Relaxed surfaces of MnV11N6 (Cm)

Miller indices refer to the conventional cell with roughly a = 4.9 Å, b = 8.5 Å, c = 9.0 Å, beta = 89.8°. A slab's termination, or an adsorbate's site, needn't be the most stable one. Unless it was free, the lattice is the bulk crystal's, which may come from another functional.

A (132) slab (5 Mn, 30 N and 55 V atoms, net moment 8.3 μB), relaxed in r2SCAN with the first 32 atoms held:
90
Lattice="8.4504 0 0 0.0285 10.2641 0 0 0 25.2982" pbc="T T F"
V 4.227 1.705 10.645
V 1.436 1.726 10.684
Mn 7.05 1.744 10.654
V 2.819 6.855 10.678
V 5.664 6.861 10.674
V 8.467 6.85 10.653
N 4.246 3.459 11.571
N 8.466 8.602 11.578
V 2.769 0.074 12.496
V 5.629 0.102 12.472
V 8.417 0.087 12.519
V 1.438 5.246 12.453
V 4.253 5.218 12.487
V 7.056 5.206 12.466
N 1.397 1.474 12.638
N 2.842 6.62 12.647
N 5.654 6.616 12.639
N 7.049 1.49 12.666
Mn 2.828 2.902 12.803
V 5.665 2.885 12.833
V 8.456 2.864 12.794
V 1.442 8.02 12.823
V 4.245 8.008 12.803
V 7.048 8.013 12.827
N 0.025 4.617 13.72
N 4.244 9.76 13.727
V 6.997 1.233 14.645
V 1.407 1.261 14.621
V 0.032 6.376 14.636
V 2.834 6.365 14.615
V 5.667 6.404 14.602
V 4.195 1.245 14.668
N 0.021 6.308 7.472
N 2.823 4.315 8.202
N 5.667 4.312 8.179
V 8.422 8.012 8.231
N 1.41 9.398 8.195
N 7.036 9.446 8.189
V 1.49 2.908 8.292
V 4.247 2.923 8.333
Mn 2.837 0.587 8.416
V 6.92 2.846 8.411
V 2.695 8.017 8.442
V 5.729 8.036 8.42
V 1.432 5.695 8.51
V 7.044 5.688 8.499
V 0.007 0.419 8.644
V 5.723 0.602 8.601
V 4.247 5.589 8.649
N 0.013 2.259 9.395
N 4.235 7.409 9.429
V 0.027 4.064 10.346
V 2.854 4.079 10.312
V 5.643 4.126 10.292
V 7.067 9.24 10.324
V 1.393 9.266 10.316
V 4.208 9.209 10.379
N 2.816 0.334 10.537
N 5.612 0.327 10.49
N 1.421 5.465 10.473
N 7.074 5.474 10.474
N 5.623 2.631 14.809
N 1.423 7.763 14.806
N 7.077 7.77 14.812
N 2.837 2.646 14.852
V 4.23 4.041 14.913
V 1.381 3.99 14.999
Mn 7.064 4.034 14.967
V 2.854 9.125 14.969
V 5.639 9.131 14.967
V 8.475 9.166 14.959
N 8.45 0.706 15.902
N 4.226 5.824 15.886
V 4.25 7.671 16.635
V 5.698 2.425 16.742
V 0.018 2.526 16.713
V 2.766 2.401 16.782
V 7.053 7.535 16.779
V 1.41 7.643 16.771
V 1.521 0.134 16.928
V 4.23 0.09 16.94
V 6.948 0.11 16.942
V 5.731 5.224 16.914
Mn 2.802 5.191 17.028
N 1.438 3.805 17.142
V 8.455 5.178 17.06
N 5.68 8.942 17.077
N 2.842 8.97 17.096
N 7.045 3.803 17.162
N 0.073 6.901 17.786

A (132) slab (5 Mn, 30 N and 55 V atoms, net moment 9.2 μB), relaxed in r2SCAN with the first 36 atoms held:
90
Lattice="8.4504 0 0 0.0285 10.2641 0 0 0 24.4307" pbc="T T F"
N 4.246 3.459 10.697
N 8.466 8.602 10.704
V 2.769 0.074 11.622
V 5.629 0.102 11.598
V 8.417 0.087 11.644
V 1.438 5.246 11.578
V 4.253 5.218 11.613
V 7.056 5.206 11.591
N 1.397 1.474 11.763
N 7.049 1.49 11.792
N 2.842 6.62 11.772
N 5.654 6.616 11.764
Mn 2.828 2.902 11.929
V 8.456 2.864 11.919
V 1.442 8.02 11.949
V 4.245 8.008 11.928
V 5.665 2.885 11.958
V 7.048 8.013 11.953
N 0.025 4.617 12.846
N 4.244 9.76 12.853
V 1.407 1.261 13.747
V 2.834 6.365 13.74
V 5.667 6.404 13.727
V 4.195 1.245 13.793
V 6.997 1.233 13.771
V 0.032 6.376 13.762
N 2.827 2.648 13.941
N 5.625 2.633 13.912
N 1.432 7.774 13.913
N 7.071 7.779 13.921
V 1.443 4.043 14.107
V 4.234 4.022 14.068
Mn 7.056 4.06 14.078
V 2.826 9.172 14.102
V 5.671 9.178 14.098
V 8.474 9.167 14.077
N 2.816 4.302 7.316
N 5.671 4.288 7.291
N 1.411 9.363 7.324
N 7.036 9.4 7.324
V 1.466 2.916 7.429
Mn 2.831 0.548 7.511
V 6.924 2.834 7.538
V 4.236 2.908 7.457
V 2.711 7.98 7.501
V 5.727 7.992 7.497
V 8.435 7.989 7.474
V 5.726 0.563 7.718
V 1.47 5.693 7.693
V 7.01 5.68 7.683
V 0.004 0.397 7.78
V 4.25 5.569 7.769
N 0.012 2.229 8.536
N 4.234 7.392 8.541
V 2.847 4.074 9.444
V 5.635 4.124 9.419
V 1.394 9.247 9.443
V 0.023 4.028 9.5
V 4.205 9.19 9.503
V 7.057 9.225 9.453
N 5.592 0.318 9.612
N 1.406 5.454 9.606
N 7.082 5.461 9.608
N 2.823 0.31 9.656
V 4.205 1.72 9.718
V 1.445 1.688 9.815
Mn 7.051 1.707 9.807
V 2.811 6.839 9.812
V 5.675 6.852 9.806
V 8.462 6.865 9.778
N 8.449 0.725 15.005
N 4.217 5.836 15.022
V 8.456 2.555 15.798
V 4.249 7.696 15.764
V 2.79 2.425 15.94
V 5.652 2.469 15.899
V 7.048 7.542 15.893
V 1.419 7.615 15.888
V 1.522 0.139 16.004
V 6.949 0.116 16.019
V 5.765 5.289 15.976
Mn 2.745 5.228 16.088
V 4.222 0.118 16.181
N 1.426 3.812 16.236
N 7.042 3.846 16.231
V 0.016 5.214 16.179
N 2.835 8.968 16.226
N 5.675 8.957 16.205
N 4.259 1.832 16.937
N 0.047 6.923 16.915

A (10-1) slab (5 Mn, 30 N and 55 V atoms, net moment 9.9 μB), relaxed in r2SCAN with the first 32 atoms held:
90
Lattice="8.4605 0 0 0 10.2793 0 0 0 25.2534" pbc="T T F"
V 1.424 9.696 10.648
V 7.036 9.696 10.648
V 0 4.544 10.671
V 2.805 4.596 10.689
V 5.655 4.596 10.689
V 4.23 9.656 10.658
N 4.23 1.17 11.543
N 0 6.315 11.567
V 1.436 2.918 12.45
V 7.025 2.918 12.45
Mn 4.23 2.896 12.471
V 0 8.072 12.477
V 2.807 8.054 12.459
V 5.654 8.054 12.459
N 2.801 4.326 12.636
N 5.659 4.326 12.636
N 1.415 9.453 12.629
N 7.045 9.453 12.629
V 0 0.539 12.802
V 2.806 0.58 12.791
V 5.654 0.58 12.791
V 4.23 5.707 12.814
V 1.425 5.758 12.833
V 7.036 5.758 12.833
N 0 2.333 13.687
N 4.23 7.478 13.71
Mn 0 4.059 14.615
V 2.795 4.081 14.593
V 5.666 4.081 14.593
V 1.424 9.217 14.602
V 4.23 9.235 14.62
V 7.037 9.217 14.602
N 0 3.998 7.494
Mn 4.23 0.535 8.203
N 2.778 1.995 8.213
N 5.683 1.995 8.213
V 0 5.716 8.224
N 1.43 7.124 8.172
N 7.03 7.124 8.172
V 1.522 0.542 8.366
V 6.938 0.542 8.366
V 2.708 5.7 8.417
V 5.753 5.7 8.417
V 1.439 3.416 8.519
V 7.021 3.416 8.519
V 0 8.382 8.607
V 2.749 8.529 8.563
V 5.711 8.529 8.563
V 4.23 3.259 8.657
N 4.23 5.095 9.411
N 0 10.231 9.374
V 2.833 1.8 10.299
V 5.627 1.8 10.299
V 1.391 6.938 10.308
V 4.23 6.907 10.335
V 7.069 6.938 10.308
Mn 0 1.732 10.359
N 1.418 3.167 10.473
N 7.043 3.167 10.473
N 2.821 8.294 10.48
N 5.639 8.294 10.48
N 2.822 0.332 14.793
N 5.639 0.332 14.793
N 1.414 5.471 14.81
N 7.047 5.471 14.81
V 4.23 1.719 14.935
V 0 6.882 14.95
V 1.39 1.7 14.953
V 7.07 1.7 14.953
V 2.826 6.884 14.965
V 5.635 6.884 14.965
N 4.23 3.558 15.847
N 0 8.689 15.875
V 2.76 0.082 16.722
V 5.701 0.082 16.722
V 0 0.237 16.653
Mn 4.23 5.337 16.661
V 1.458 5.283 16.758
V 7.003 5.283 16.758
V 2.742 2.9 16.862
V 5.718 2.9 16.862
V 4.23 8.032 16.913
V 1.489 8.115 16.945
V 6.972 8.115 16.945
N 1.429 1.5 17.099
N 7.032 1.5 17.099
V 0 2.901 17.069
N 2.78 6.682 17.074
N 5.681 6.682 17.074
N 0 4.645 17.716

A (112) slab (4 Mn, 24 N and 44 V atoms, net moment 7.1 μB), relaxed in r2SCAN with the first 30 atoms held:
72
Lattice="4.8827 0 0 0.0242 12.3562 0 0 0 26.3975" pbc="T T F"
V 4.061 3.972 10.85
V 1.638 10.163 10.853
N 0.018 5.746 11.133
N 2.46 11.942 11.143
V 0.845 7.527 11.41
V 3.247 1.371 11.455
N 0.026 9.332 11.645
N 2.46 3.16 11.664
V 1.665 4.95 11.898
V 4.105 11.133 11.893
V 0.815 2.329 12.428
V 3.281 8.507 12.4
Mn 4.082 5.928 12.904
V 1.642 12.098 12.938
V 3.225 3.283 13.504
V 0.824 9.439 13.459
N 2.432 5.069 13.71
N 4.903 11.25 13.701
V 4.061 0.689 13.943
V 1.625 6.854 13.939
N 4.883 2.468 14.232
N 2.465 8.628 14.222
V 0.812 4.253 14.544
V 3.292 10.409 14.499
N 2.473 12.214 14.735
N 0.025 6.042 14.753
V 1.646 1.659 14.983
V 4.113 7.832 14.988
V 3.263 5.211 15.518
V 0.845 11.389 15.49
N 4.71 5.404 7.499
N 2.287 11.591 7.518
V 0.786 3.759 7.688
V 3.234 9.943 7.724
N 2.483 2.813 7.936
V 1.659 0.994 7.986
V 4.108 7.165 7.975
N 0.038 8.999 7.966
V 3.189 4.649 8.442
V 0.757 10.851 8.441
N 4.852 0.303 8.535
N 2.428 6.473 8.52
V 4.072 2.084 8.829
V 1.645 8.258 8.818
V 0.822 5.71 9.268
V 3.262 11.897 9.313
Mn 1.619 2.997 9.861
V 4.054 9.186 9.872
V 0.791 0.409 10.412
V 3.27 6.568 10.401
N 4.864 2.194 10.63
N 2.444 8.367 10.622
V 4.057 2.564 16.012
Mn 1.671 8.807 16.004
V 3.283 12.303 16.547
V 0.826 6.187 16.57
N 2.425 1.762 16.78
N 0.019 7.977 16.783
V 4.06 9.734 17.041
V 1.6 3.553 17.076
N 0.052 11.497 17.294
N 2.454 5.343 17.405
V 0.763 0.956 17.478
V 3.277 7.145 17.613
V 4.097 4.441 17.924
N 0.05 2.711 17.957
N 2.592 8.954 18.031
V 1.706 10.708 17.994
V 3.352 1.791 18.447
V 0.949 8.145 18.448
V 1.207 5.713 18.868
Mn 4.169 11.643 19.2

A (011) slab (4 Mn, 24 N and 44 V atoms, net moment 9.8 μB), relaxed in r2SCAN with the first 30 atoms held:
72
Lattice="4.8769 0 0 0.0251 12.3779 0 0 0 26.3789" pbc="T T F"
V 3.241 1.116 10.844
V 0.87 7.315 10.834
N 2.426 2.902 11.123
N 0.023 9.087 11.127
V 1.617 4.69 11.416
V 4.075 10.865 11.412
N 4.866 0.276 11.643
N 2.453 6.462 11.628
V 0.792 2.06 11.912
V 3.267 8.263 11.899
V 4.056 5.619 12.408
V 1.637 11.81 12.421
V 3.241 3.063 12.923
V 0.87 9.263 12.914
V 4.074 0.411 13.456
Mn 1.626 6.578 13.476
N 4.866 2.211 13.709
N 2.453 8.415 13.714
V 0.803 4.007 13.932
V 3.309 10.206 13.922
N 4.864 5.794 14.21
N 2.461 11.978 14.215
V 1.611 1.379 14.5
V 4.056 7.581 14.504
N 2.427 3.168 14.731
N 4.891 9.353 14.715
V 3.231 4.951 15
V 0.829 11.154 14.986
V 4.05 2.324 15.509
V 1.617 8.51 15.496
N 2.616 2.537 7.541
N 0.198 8.713 7.531
Mn 1.65 0.876 7.573
V 4.121 7.063 7.716
V 3.246 4.303 7.968
N 2.424 6.128 7.954
V 0.803 10.491 7.976
N 4.895 12.325 7.967
V 4.119 1.775 8.406
V 1.726 7.976 8.449
N 0.032 3.566 8.52
N 2.486 9.792 8.523
V 0.839 5.35 8.824
V 3.29 11.556 8.822
V 1.65 2.83 9.3
V 4.099 9.038 9.305
V 3.33 6.319 9.846
V 0.812 0.137 9.883
Mn 4.073 3.685 10.392
V 1.652 9.919 10.396
N 0.026 5.509 10.633
N 2.469 11.703 10.625
V 0.801 5.943 15.995
V 3.277 12.086 16.01
V 1.618 3.308 16.519
Mn 4.083 9.462 16.543
N 2.425 5.118 16.785
N 0.023 11.292 16.804
V 0.834 0.703 17.057
V 3.258 6.899 17.058
N 2.389 8.682 17.345
N 4.859 2.487 17.368
V 4.073 4.286 17.53
V 1.7 10.498 17.47
N 4.81 6.053 17.934
V 3.226 1.586 17.956
V 0.787 7.783 18.024
N 2.383 12.259 17.961
V 1.52 5.209 18.457
V 3.98 11.363 18.478
V 1.159 2.837 18.879
V 3.497 8.89 18.915
